Relaxed structures from a DFT study of interstitial H in amorphous In2O3

They can include metastable forms and reference structures, such as a clean host or a free molecule. Learned potentials proposed many of the starting structures, and made any amorphous part.

A periodic cell (HIn72O108, charge +1), relaxed in r2SCAN:
181
Lattice="13.4645 0 0 0 13.4645 0 0 0 13.4645" pbc="T T T"
O 0.606 4.275 0.146
O 8.423 1.672 0.243
In 7.117 0.023 0.255
O 2.876 1.946 0.271
In 7.787 5.123 0.318
In 0.915 0.677 0.39
In 10.437 1.033 0.423
In 13.421 6.515 0.351
In 4.819 3.068 0.451
In 3.914 13.358 0.462
O 4.233 7.894 0.631
O 5.589 11.954 0.605
O 11.46 5.771 0.655
In 10.438 7.652 0.653
In 8.929 10.62 0.695
In 3.285 6.03 0.937
In 6.373 7.799 0.944
O 2.076 12.469 0.942
O 12.479 8.297 0.964
O 12.379 0.365 1.102
O 11.394 2.883 1.141
O 9.95 12.507 1.216
O 8.519 6.97 1.325
O 6.033 5.736 1.474
O 13.045 10.967 1.631
O 10.16 9.434 1.841
O 2.039 9.212 1.886
H 3.44 1.647 2.049
O 3.479 4.139 1.969
O 1.278 5.959 2.071
O 5.979 2.944 2.249
In 1.343 3.819 2.173
O 8.826 4.372 2.153
O 7.18 0.433 2.335
In 10.994 4.617 2.28
O 0.99 1.748 2.376
In 8.117 2.456 2.433
O 3.827 0.89 2.541
In 5.945 11.096 2.548
In 11.728 12.305 2.464
O 5.915 9.007 2.632
In 1.671 11.187 2.551
O 8.022 11.088 2.687
O 9.974 1.355 2.801
In 12.284 1.805 2.836
In 12.499 9.191 2.818
In 3.884 8.794 2.923
O 3.863 10.979 3.04
In 5.188 4.931 3.183
O 3.786 6.662 3.161
In 8.879 13.011 3.223
O 12.767 3.835 3.328
In 8.486 6.293 3.339
In 5.628 1.272 3.701
O 10.499 5.932 3.805
O 12.565 0.089 3.919
In 1.823 6.92 3.856
In 9.304 9.767 3.893
O 10.418 11.688 4.008
O 0.008 7.815 4.158
O 0.12 10.652 4.185
O 5.883 12.502 4.231
O 1.933 12.574 4.177
In 2.14 1.16 4.253
O 6.87 5.647 4.417
O 8.195 8.097 4.353
O 11.132 8.979 4.401
O 7.354 2.243 4.511
O 1.837 3.161 4.599
O 2.674 8.82 4.795
In 3.891 12.035 4.869
O 4.879 3.873 4.96
O 4.125 0.785 5.218
In 11.601 7.133 5.153
In 0.028 3.94 5.349
In 0.042 12.457 5.405
O 8.554 13.197 5.371
O 1.622 5.606 5.487
O 5.604 10.017 5.588
In 6.88 4.054 5.732
In 6.731 8.22 5.746
In 0.644 9.334 5.736
In 6.913 11.699 5.893
In 3.147 4.172 5.988
O 8.607 10.537 6
In 10.237 12.1 6.1
O 11.987 2.719 6.171
O 12.438 5.474 6.218
O 1.197 0.584 6.34
In 8.411 1.551 6.341
O 8.915 3.559 6.374
O 5.012 7.339 6.565
In 3.869 9.168 6.612
In 10.721 4.368 6.755
O 10.06 6.549 6.766
O 12.837 8.008 6.815
O 3.427 11.486 6.793
O 11.952 13.125 6.797
O 6.541 2.311 7.138
O 0.521 11.102 7.143
In 4.791 1.14 7.187
In 1.162 6.554 7.301
O 3.577 2.769 7.42
O 1.931 8.547 7.359
In 13.075 1.506 7.533
O 10.827 10.739 7.528
O 6.892 5.181 7.626
O 7.69 8.372 7.64
O 6.186 12.757 7.566
O 2.981 5.448 7.842
In 1.958 12.713 7.912
O 0.753 3.404 7.979
O 8.985 0.652 8.131
In 8.467 6.542 8.108
In 9.092 9.829 8.147
In 4.983 6.092 8.248
In 11.607 7.095 8.238
O 4.612 9.621 8.533
In 12.301 11.749 8.569
O 3.779 0.143 8.737
O 10.971 5.037 8.779
In 4.658 11.636 8.752
In 6.846 3.365 8.935
O 0.014 6.378 9.02
O 0.29 13.418 9.017
In 2.737 3.647 9.09
In 1.244 9.579 9.065
O 12.056 2.159 9.336
O 10.31 8.354 9.269
In 7.423 13.198 9.375
In 12.939 4.223 9.459
O 2.404 11.282 9.504
O 8.555 11.322 9.542
O 5.114 4.317 9.585
In 10.136 1.433 9.738
O 12.834 10.046 9.808
O 8.767 3.205 9.896
O 6.402 1.613 10.079
O 8.364 6.256 10.131
O 11.227 12.902 10.072
O 4.95 6.852 10.161
O 2.317 8.248 10.251
In 4.411 8.785 10.406
O 5.747 12.306 10.498
O 1.421 4.62 10.591
O 3.173 2.424 10.688
In 9.892 4.934 10.719
In 4.556 0.867 10.797
O 6.48 9.301 10.767
In 12.855 0.639 10.883
In 1.121 6.709 10.915
O 8.697 0.488 11.005
In 11.468 8.799 11.019
O 11.895 4.594 11.226
In 9.668 12 11.181
In 7.875 7.949 11.433
In 5.368 5.296 11.48
In 2.16 11.592 11.563
In 7.93 2.479 11.795
O 12.811 7.39 11.753
O 3.317 13.163 11.944
O 11.121 1.606 11.962
O 3.95 10.131 12.024
O 9.837 7.972 12.142
O 0.393 1.976 12.204
In 2.088 3.344 12.236
O 10.934 10.607 12.235
In 6.109 10.815 12.16
O 0.269 12.65 12.171
O 1.098 10.014 12.375
O 9.14 4.187 12.498
O 6.735 6.598 12.532
O 6.42 3.763 12.596
O 8.051 11.884 12.66
In 12.257 3.375 12.789
O 3.796 4.675 12.761
O 5.472 1.132 13.016
O 1.87 6.94 12.954
In 12.848 10.925 13.024
In 2.591 8.934 13.298
O 7.334 9.4 13.396

A periodic cell (HIn72O108, charge +1), relaxed in HSE06:
181
Lattice="13.4645 0 0 0 13.4645 0 0 0 13.4645" pbc="T T T"
O 0.599 4.262 0.133
O 8.415 1.657 0.231
In 7.103 0.025 0.26
O 2.876 1.953 0.264
In 7.78 5.126 0.318
In 0.911 0.686 0.387
In 10.423 1.033 0.433
In 13.394 6.522 0.362
In 4.818 3.078 0.452
In 3.911 13.379 0.455
O 4.221 7.846 0.564
O 5.576 11.971 0.62
O 11.442 5.794 0.655
In 10.421 7.673 0.66
In 8.86 10.627 0.731
In 3.258 6.026 0.931
In 6.335 7.791 0.931
O 12.457 8.284 1.007
O 2.08 12.504 0.957
O 12.375 0.361 1.096
O 11.394 2.881 1.125
O 9.94 12.505 1.224
O 8.508 6.967 1.32
O 6.029 5.737 1.469
O 13.04 10.972 1.631
O 10.106 9.443 1.828
O 2.075 9.251 1.867
H 3.447 1.66 2.049
O 3.466 4.148 1.962
In 1.332 3.814 2.134
O 8.825 4.355 2.127
O 1.253 5.939 2.083
O 7.187 0.439 2.335
O 5.963 2.937 2.252
In 10.976 4.616 2.252
O 0.986 1.762 2.37
In 8.103 2.461 2.442
O 3.822 0.906 2.545
In 5.916 11.094 2.55
In 1.681 11.208 2.547
In 11.714 12.301 2.45
O 5.854 9.018 2.596
O 7.991 11.097 2.713
O 9.96 1.355 2.785
In 12.28 1.793 2.813
In 12.532 9.194 2.833
In 3.854 8.797 2.96
O 3.758 6.669 3.14
O 3.85 10.979 3.09
In 5.185 4.933 3.173
In 8.878 13.013 3.219
O 12.737 3.812 3.308
In 8.485 6.309 3.327
In 5.631 1.253 3.686
O 10.494 5.959 3.754
O 12.552 0.079 3.897
In 1.815 6.88 3.871
In 9.3 9.755 3.884
O 10.407 11.677 3.994
In 2.143 1.171 4.246
O 0.028 7.819 4.158
O 0.153 10.644 4.184
O 5.87 12.502 4.236
O 1.932 12.599 4.168
O 6.908 5.566 4.356
O 8.161 8.105 4.357
O 11.129 8.959 4.368
O 7.33 2.229 4.515
O 1.817 3.149 4.628
O 2.683 8.781 4.83
In 3.881 12.06 4.883
O 4.864 3.951 4.984
In 11.606 7.122 5.128
O 4.128 0.803 5.216
In 0 3.936 5.306
In 0.044 12.466 5.391
O 8.572 13.204 5.369
O 1.608 5.595 5.516
O 5.612 10.041 5.633
In 6.88 4.049 5.727
In 0.657 9.331 5.745
In 6.777 8.308 5.819
In 6.92 11.723 5.89
In 3.129 4.157 6
O 8.593 10.541 5.998
O 12.39 5.447 6.149
In 10.245 12.089 6.075
O 12.017 2.72 6.204
O 1.193 0.573 6.346
In 8.392 1.545 6.345
O 8.925 3.536 6.353
O 5.076 7.377 6.623
In 3.883 9.166 6.632
In 10.719 4.347 6.762
O 10.068 6.538 6.781
O 12.861 7.968 6.792
O 3.428 11.494 6.792
O 11.949 13.115 6.775
O 6.53 2.314 7.138
O 0.52 11.112 7.104
In 4.781 1.147 7.185
In 1.2 6.57 7.321
O 3.581 2.776 7.434
O 1.939 8.56 7.381
In 13.083 1.496 7.546
O 10.825 10.758 7.517
O 6.915 5.173 7.625
O 6.19 12.761 7.565
O 7.752 8.385 7.68
O 2.999 5.44 7.847
In 1.95 12.701 7.903
O 8.949 0.669 8.141
O 0.759 3.363 8.052
In 8.475 6.532 8.104
In 11.624 7.08 8.223
In 9.133 9.84 8.179
In 5.001 6.072 8.256
O 4.583 9.644 8.556
In 12.312 11.744 8.551
O 3.778 0.141 8.725
In 4.663 11.651 8.743
O 10.995 5.016 8.77
In 6.851 3.342 8.935
O 0.024 6.361 9.006
O 0.285 13.408 9.008
In 2.707 3.636 9.089
In 1.273 9.573 9.096
O 12.04 2.136 9.341
O 10.383 8.372 9.261
In 7.424 13.188 9.388
In 12.937 4.21 9.47
O 2.392 11.294 9.505
O 5.167 4.326 9.599
O 8.576 11.323 9.559
In 10.13 1.407 9.728
O 12.862 10.05 9.775
O 8.76 3.189 9.899
O 6.4 1.6 10.089
O 8.443 6.287 10.124
O 11.229 12.895 10.058
O 4.942 6.842 10.159
O 2.319 8.234 10.279
In 4.43 8.773 10.409
O 5.754 12.291 10.486
O 1.422 4.629 10.604
O 3.187 2.438 10.683
In 9.896 4.897 10.704
In 4.553 0.874 10.787
O 6.492 9.28 10.791
In 12.847 0.626 10.876
In 1.107 6.705 10.927
O 8.706 0.481 11.001
In 11.486 8.822 11.019
O 11.882 4.552 11.225
In 9.681 12.003 11.191
In 7.89 7.936 11.438
In 5.364 5.297 11.489
In 2.181 11.598 11.556
O 12.804 7.399 11.748
In 7.927 2.483 11.801
O 3.351 13.15 11.938
O 11.135 1.572 11.982
O 3.961 10.119 12.012
O 0.405 1.965 12.19
In 2.093 3.343 12.229
O 9.826 8.076 12.168
O 11.011 10.646 12.182
In 6.106 10.808 12.159
O 0.298 12.667 12.163
O 1.123 10.047 12.397
O 9.109 4.196 12.476
O 6.747 6.59 12.521
O 6.413 3.762 12.603
O 8.047 11.886 12.672
In 12.272 3.334 12.776
O 3.794 4.673 12.761
O 5.468 1.138 13.03
O 1.828 6.943 12.974
In 12.877 10.966 13.025
In 2.598 8.926 13.287
O 7.275 9.421 13.432

A periodic cell (HIn72O108, charge +1), relaxed in r2SCAN:
181
Lattice="13.4645 0 0 0 13.4645 0 0 0 13.4645" pbc="T T T"
O 0.572 4.289 0.102
In 7.091 0.031 0.239
O 8.397 1.681 0.232
O 2.845 1.913 0.161
In 7.755 5.117 0.331
In 13.407 6.61 0.3
In 0.847 0.63 0.405
In 10.403 1.041 0.447
In 4.737 3.022 0.522
In 10.397 7.722 0.63
O 4.261 7.874 0.555
O 5.552 11.966 0.607
In 3.904 13.45 0.602
In 8.898 10.646 0.722
O 11.486 5.924 0.763
O 12.489 8.505 0.822
In 3.286 6.043 0.921
In 6.376 7.812 0.949
O 2.095 12.459 0.905
O 12.335 0.391 1.132
O 11.382 2.922 1.129
O 9.936 12.509 1.227
O 8.509 6.985 1.324
O 6.037 5.767 1.504
O 13.075 11.02 1.703
O 10.156 9.459 1.844
O 2.068 9.238 1.894
O 3.437 4.159 1.974
O 1.251 6.014 2.027
In 1.288 3.879 2.122
O 8.826 4.39 2.15
O 5.998 2.985 2.242
O 7.196 0.428 2.317
O 0.948 1.798 2.263
In 10.993 4.645 2.276
In 8.115 2.472 2.419
O 4.011 0.792 2.535
In 11.71 12.333 2.49
O 5.884 9.049 2.597
In 5.917 11.14 2.575
In 1.694 11.216 2.577
O 8.003 11.09 2.7
O 9.965 1.365 2.784
In 12.261 1.83 2.844
In 12.514 9.218 2.808
In 3.881 8.819 2.982
O 3.779 6.679 3.129
O 3.841 10.999 3.115
In 5.178 4.943 3.187
In 8.867 13.013 3.242
O 12.773 3.85 3.323
In 8.482 6.296 3.335
In 5.671 1.256 3.692
In 2.384 1.255 3.809
O 10.48 5.895 3.844
In 1.822 6.905 3.848
O 12.518 0.127 3.945
In 9.301 9.771 3.91
O 10.41 11.681 4.013
O 0.012 7.83 4.112
O 1.925 12.714 4.124
O 0.175 10.701 4.238
O 8.188 8.103 4.334
O 5.91 12.482 4.284
O 11.14 8.965 4.369
O 7.38 2.255 4.502
O 6.864 5.691 4.453
O 1.847 3.103 4.566
O 2.673 8.787 4.806
In 3.865 12.155 4.884
O 4.886 3.887 4.957
In 11.625 7.117 5.13
O 4.159 0.839 5.225
In 0.049 3.88 5.351
In 0.118 12.554 5.403
O 8.569 13.194 5.383
O 1.634 5.564 5.461
O 5.638 9.946 5.592
In 6.885 4.055 5.729
In 6.72 8.125 5.736
In 0.661 9.346 5.746
In 6.911 11.643 5.917
In 3.139 4.106 5.976
O 8.637 10.537 6.005
In 10.263 12.105 6.106
O 11.997 2.695 6.196
O 12.464 5.449 6.193
In 8.422 1.549 6.34
O 8.916 3.562 6.401
O 1.208 0.545 6.501
O 4.99 7.312 6.588
In 3.891 9.174 6.612
In 10.738 4.362 6.74
O 10.08 6.541 6.75
O 12.857 7.99 6.783
O 3.446 11.496 6.792
O 11.982 13.1 6.812
O 6.556 2.308 7.137
In 4.805 1.134 7.189
O 0.552 11.05 7.222
In 1.185 6.526 7.278
O 1.955 8.515 7.343
O 3.621 2.775 7.449
O 10.829 10.73 7.537
In 13.084 1.478 7.585
O 6.893 5.189 7.623
O 7.694 8.352 7.623
O 6.213 12.726 7.594
O 2.974 5.412 7.841
O 0.757 3.385 7.999
In 1.967 12.707 7.978
O 9.002 0.645 8.13
In 8.494 6.538 8.102
In 9.091 9.817 8.128
In 11.63 7.083 8.212
In 4.965 6.07 8.27
O 4.619 9.629 8.543
In 12.306 11.724 8.58
O 3.823 0.147 8.768
O 10.977 5.039 8.776
In 4.673 11.637 8.771
In 6.888 3.394 8.915
O 0.029 6.363 9
In 1.233 9.595 9
In 2.724 3.616 9.094
O 0.282 13.354 9.12
O 10.301 8.319 9.233
O 12.059 2.139 9.364
In 7.455 13.183 9.372
In 12.929 4.214 9.46
O 2.426 11.272 9.543
O 5.134 4.295 9.608
O 8.532 11.285 9.557
In 10.135 1.427 9.743
O 12.83 10.011 9.816
O 8.797 3.216 9.903
O 6.482 1.641 10.066
O 8.337 6.244 10.121
O 11.192 12.869 10.072
O 4.885 6.835 10.187
O 2.297 8.282 10.229
In 4.375 8.787 10.412
O 5.722 12.352 10.548
O 1.429 4.616 10.583
O 3.141 2.346 10.689
In 9.893 4.96 10.73
In 4.672 0.91 10.776
O 6.427 9.294 10.799
In 12.81 0.547 10.932
In 1.135 6.719 10.886
O 8.705 0.473 11.013
In 11.446 8.773 10.982
O 11.888 4.576 11.236
In 9.656 11.971 11.196
In 7.846 7.936 11.426
In 5.357 5.276 11.502
In 2.057 11.518 11.579
O 12.8 7.362 11.716
H 2.532 0.592 11.769
In 7.929 2.505 11.791
O 3.126 13.286 11.847
O 11.118 1.575 11.987
O 3.904 10.213 12.022
O 9.828 7.898 12.095
O 0.411 1.907 12.182
In 2.071 3.368 12.229
O 10.894 10.55 12.242
In 6.095 10.816 12.188
O 0.206 12.54 12.244
O 1.077 9.92 12.402
O 9.125 4.21 12.504
O 6.725 6.584 12.534
O 6.387 3.733 12.639
O 8.027 11.888 12.668
In 12.272 3.315 12.761
O 3.778 4.656 12.772
O 5.424 1.086 12.95
O 1.872 6.952 12.928
In 12.8 10.69 13.128
In 2.626 8.939 13.321
O 7.352 9.393 13.383

A periodic cell (HIn72O108, charge +1), relaxed in HSE06:
181
Lattice="13.4645 0 0 0 13.4645 0 0 0 13.4645" pbc="T T T"
O 0.568 4.265 0.075
In 7.078 0.033 0.243
O 8.389 1.666 0.215
O 2.862 1.931 0.158
In 7.751 5.12 0.324
In 13.374 6.638 0.302
In 0.835 0.625 0.398
O 4.269 7.793 0.393
In 10.388 1.04 0.456
In 4.739 3.042 0.514
In 3.901 0.014 0.604
In 10.374 7.745 0.637
O 5.538 11.985 0.625
O 11.466 5.953 0.756
In 8.828 10.655 0.763
In 3.259 6.042 0.905
In 6.33 7.803 0.925
O 12.468 8.515 0.853
O 2.098 12.498 0.936
O 12.327 0.385 1.128
O 11.383 2.921 1.109
O 9.922 12.506 1.241
O 8.492 6.984 1.317
O 6.029 5.766 1.488
O 13.071 11.025 1.72
O 10.098 9.467 1.836
O 2.126 9.275 1.885
O 3.419 4.175 1.962
O 1.215 5.994 2.029
In 1.271 3.875 2.065
O 8.827 4.374 2.118
O 0.945 1.809 2.244
O 5.982 2.978 2.238
In 10.979 4.647 2.24
O 7.203 0.437 2.315
In 8.1 2.478 2.423
O 4.011 0.796 2.541
O 5.804 9.064 2.545
In 11.694 12.332 2.484
In 5.883 11.143 2.579
In 1.705 11.237 2.584
O 7.969 11.098 2.735
O 9.951 1.366 2.768
In 12.255 1.82 2.819
In 12.536 9.223 2.824
O 3.747 6.699 3.088
In 3.852 8.837 3.066
In 5.177 4.945 3.17
O 3.825 11.009 3.181
In 8.863 13.016 3.239
O 12.752 3.827 3.294
In 8.479 6.311 3.318
In 5.674 1.239 3.683
In 2.384 1.27 3.776
O 10.479 5.935 3.778
In 1.808 6.863 3.849
O 12.513 0.122 3.925
In 9.294 9.761 3.908
O 10.399 11.672 4.004
O 0.03 7.837 4.105
O 1.921 12.747 4.125
O 8.149 8.11 4.341
O 11.135 8.946 4.34
O 0.211 10.697 4.253
O 5.897 12.485 4.29
O 6.899 5.603 4.38
O 7.36 2.241 4.501
O 1.832 3.075 4.598
O 2.676 8.743 4.857
In 3.851 12.192 4.91
O 4.87 3.961 4.972
In 11.63 7.104 5.103
O 4.17 0.858 5.23
In 0.027 3.872 5.301
In 0.118 12.565 5.395
O 8.587 13.202 5.381
O 1.624 5.552 5.48
O 5.638 9.977 5.637
In 6.885 4.048 5.717
In 6.765 8.225 5.814
In 0.671 9.34 5.763
In 6.918 11.672 5.916
In 3.124 4.084 5.981
O 8.621 10.54 6.007
O 12.42 5.417 6.114
In 10.269 12.096 6.085
O 12.035 2.693 6.224
In 8.407 1.545 6.344
O 8.931 3.539 6.372
O 1.198 0.519 6.529
O 5.055 7.354 6.643
In 3.902 9.178 6.648
In 10.744 4.335 6.745
O 10.092 6.526 6.76
O 12.882 7.943 6.757
O 3.446 11.503 6.799
O 11.982 13.085 6.791
O 6.549 2.31 7.136
In 4.795 1.143 7.194
O 0.556 11.04 7.217
In 1.227 6.536 7.293
O 1.964 8.522 7.373
O 3.63 2.785 7.464
O 10.827 10.748 7.526
In 13.092 1.467 7.603
O 6.918 5.178 7.616
O 6.219 12.726 7.6
O 7.754 8.363 7.667
O 2.995 5.404 7.839
In 1.959 12.691 7.986
O 8.971 0.656 8.136
O 0.765 3.343 8.07
In 8.505 6.521 8.089
In 11.648 7.066 8.197
In 9.129 9.828 8.159
In 4.985 6.052 8.274
O 4.597 9.654 8.576
In 12.316 11.716 8.568
O 3.824 0.145 8.762
O 11.006 5.016 8.762
In 4.679 11.654 8.77
In 6.892 3.374 8.913
O 0.042 6.346 8.983
In 1.253 9.596 9.026
In 2.702 3.609 9.094
O 0.273 13.339 9.121
O 10.377 8.339 9.223
O 12.041 2.115 9.367
In 7.457 13.174 9.385
In 12.932 4.2 9.47
O 5.188 4.312 9.619
O 2.416 11.281 9.556
O 8.55 11.285 9.574
In 10.131 1.397 9.732
O 12.854 10.016 9.799
O 8.789 3.195 9.899
O 6.482 1.633 10.078
O 8.424 6.273 10.107
O 11.191 12.858 10.061
O 4.89 6.833 10.177
O 2.297 8.277 10.259
In 4.388 8.776 10.425
O 5.725 12.35 10.546
O 1.435 4.627 10.593
O 3.162 2.359 10.682
In 9.898 4.912 10.707
In 4.674 0.911 10.78
O 6.436 9.278 10.827
In 12.803 0.523 10.93
In 1.124 6.719 10.896
O 8.714 0.463 11.006
In 11.463 8.797 10.983
O 11.876 4.531 11.231
In 9.666 11.971 11.207
In 7.859 7.924 11.418
In 5.352 5.287 11.51
In 2.077 11.517 11.584
O 12.792 7.37 11.708
H 2.53 0.588 11.774
In 7.918 2.507 11.792
O 3.128 13.291 11.852
O 11.136 1.536 12.008
O 3.914 10.212 12.017
O 9.81 8.017 12.12
O 0.427 1.883 12.168
In 2.08 3.362 12.217
O 10.969 10.589 12.198
In 6.09 10.81 12.196
O 0.229 12.543 12.248
O 1.103 9.949 12.447
O 9.094 4.213 12.476
O 6.751 6.572 12.513
O 6.378 3.736 12.641
In 12.287 3.272 12.745
O 8.023 11.89 12.682
O 3.773 4.657 12.762
O 5.423 1.083 12.949
O 1.823 6.958 12.95
In 12.822 10.717 13.141
In 2.643 8.93 13.321
O 7.29 9.42 13.428

A periodic cell (HIn72O108, charge +1), relaxed in r2SCAN:
181
Lattice="13.4645 0 0 0 13.4645 0 0 0 13.4645" pbc="T T T"
O 0.512 4.261 0.077
In 7.014 0.105 0.275
O 8.479 1.642 0.376
O 2.322 2.073 0.417
In 7.85 5.156 0.35
In 13.448 6.383 0.413
In 10.541 0.991 0.455
In 4.941 3.161 0.503
O 11.462 5.571 0.541
O 12.39 13.341 0.542
In 10.45 7.588 0.623
O 4.191 7.885 0.573
O 5.498 12.033 0.621
In 8.896 10.637 0.657
In 3.761 0.069 0.783
In 3.309 6.002 0.928
In 6.333 7.796 0.952
O 1.852 12.684 1.136
O 11.54 2.682 1.233
O 12.426 8.001 1.156
O 9.89 12.568 1.276
O 6.02 5.719 1.444
O 8.556 6.96 1.361
O 13.012 10.848 1.602
O 10.155 9.44 1.736
O 3.55 4.099 1.918
O 1.993 9.18 1.911
In 1.427 3.569 2.006
O 8.909 4.335 2.126
O 1.345 5.785 2.061
H 1.001 0.814 2.312
O 6.054 2.988 2.293
In 11.089 4.532 2.27
O 7.18 0.432 2.357
In 11.708 12.241 2.355
In 8.134 2.454 2.508
In 5.907 11.097 2.514
O 5.872 9.001 2.619
O 7.989 11.051 2.643
In 1.642 11.183 2.562
O 3.872 0.83 2.737
O 0.848 1.638 2.805
In 12.571 9.151 2.818
In 3.846 8.782 2.939
O 3.827 10.955 3.033
O 9.958 1.372 3.051
O 3.804 6.64 3.131
In 5.208 4.916 3.202
In 8.842 12.964 3.229
O 12.879 3.85 3.312
In 8.563 6.231 3.361
In 11.993 1.909 3.556
In 5.625 1.22 3.743
In 1.839 6.799 3.834
In 9.302 9.707 3.775
O 12.526 13.424 3.791
O 10.543 5.772 3.871
O 10.392 11.611 3.944
O 0.063 7.763 4.155
O 0.153 10.6 4.175
O 5.904 12.433 4.232
O 1.955 12.558 4.216
O 8.202 8.058 4.308
O 11.125 8.918 4.316
In 2.376 1.17 4.385
O 6.931 5.579 4.388
O 7.336 2.21 4.533
O 1.969 3.176 4.649
O 2.692 8.742 4.819
In 3.914 12.022 4.878
O 4.889 3.92 5.013
In 11.656 7.119 5.105
In 0.066 12.427 5.328
O 4.236 0.72 5.443
In 0.162 3.966 5.382
O 8.539 13.126 5.377
O 1.685 5.623 5.562
O 5.603 9.984 5.591
O 11.951 2.592 5.692
In 0.713 9.298 5.724
In 6.88 4.046 5.76
In 6.796 8.253 5.752
In 6.907 11.655 5.904
O 8.58 10.45 5.995
In 10.226 11.985 6.017
In 3.189 4.145 6.093
O 12.425 5.446 6.164
O 1.172 0.581 6.275
In 8.385 1.511 6.296
O 8.941 3.516 6.337
In 10.688 4.433 6.541
O 5.077 7.323 6.546
In 3.895 9.131 6.612
O 10.05 6.616 6.684
O 11.906 13.097 6.665
O 12.871 7.993 6.788
O 3.398 11.399 6.783
O 6.564 2.36 7.109
O 0.495 11.088 7.108
In 12.97 1.49 7.314
In 4.858 1.143 7.444
In 1.237 6.564 7.353
O 1.957 8.545 7.396
O 10.788 10.737 7.543
O 3.539 2.743 7.558
O 0.49 3.444 7.614
O 6.141 12.634 7.599
O 6.933 5.159 7.672
O 7.672 8.346 7.688
In 1.928 12.692 7.84
O 3.073 5.469 7.909
O 8.87 0.646 8.111
In 8.512 6.523 8.092
In 11.602 7.125 8.186
In 9.062 9.82 8.173
In 5.089 6.163 8.266
In 12.278 11.756 8.515
O 10.905 5.057 8.645
O 4.592 9.547 8.564
O 3.654 0.047 8.79
In 4.582 11.57 8.751
O 0.206 13.439 8.832
In 6.856 3.283 8.977
O 13.456 6.37 8.995
O 11.937 2.171 9.127
In 1.214 9.57 9.071
In 3.061 3.758 9.271
In 12.921 4.204 9.295
O 10.328 8.362 9.272
In 7.309 13.148 9.367
O 2.377 11.254 9.488
O 6.005 1.419 9.591
In 10.026 1.445 9.642
O 5.179 4.319 9.65
O 8.498 11.319 9.566
O 12.809 10.08 9.777
O 8.736 3.242 9.945
O 11.148 12.984 10.033
O 8.366 6.316 10.13
O 4.947 6.827 10.207
O 2.249 8.257 10.325
O 1.45 4.612 10.472
In 4.368 8.751 10.455
In 12.812 0.734 10.609
In 9.943 5.046 10.631
O 5.602 12.277 10.587
O 3.153 2.39 10.8
O 6.42 9.324 10.813
In 4.446 0.76 10.891
In 1.029 6.689 10.92
O 8.531 0.543 10.951
In 11.475 8.885 11.036
O 11.936 4.623 11.078
In 9.589 12.076 11.182
In 7.866 8.01 11.437
In 5.475 5.295 11.534
In 2.241 11.553 11.539
O 12.763 7.432 11.781
O 0.347 12.694 11.753
O 10.742 1.851 11.948
O 0.145 2.095 11.948
In 8.427 2.58 11.986
O 3.885 10.119 12.048
In 1.969 3.392 12.205
O 9.826 8.069 12.154
O 10.919 10.733 12.197
In 6.03 10.834 12.226
O 3.12 13.261 12.205
O 9.357 4.402 12.535
O 1.041 10.172 12.519
O 6.62 3.742 12.597
O 6.792 6.622 12.555
O 3.85 4.625 12.732
O 7.994 11.952 12.691
In 12.035 3.517 12.791
O 1.835 6.888 12.945
In 12.799 11.29 12.993
O 5.29 1.218 13.129
In 0.871 0.605 13.331
In 2.474 8.908 13.309
O 7.276 9.422 13.413
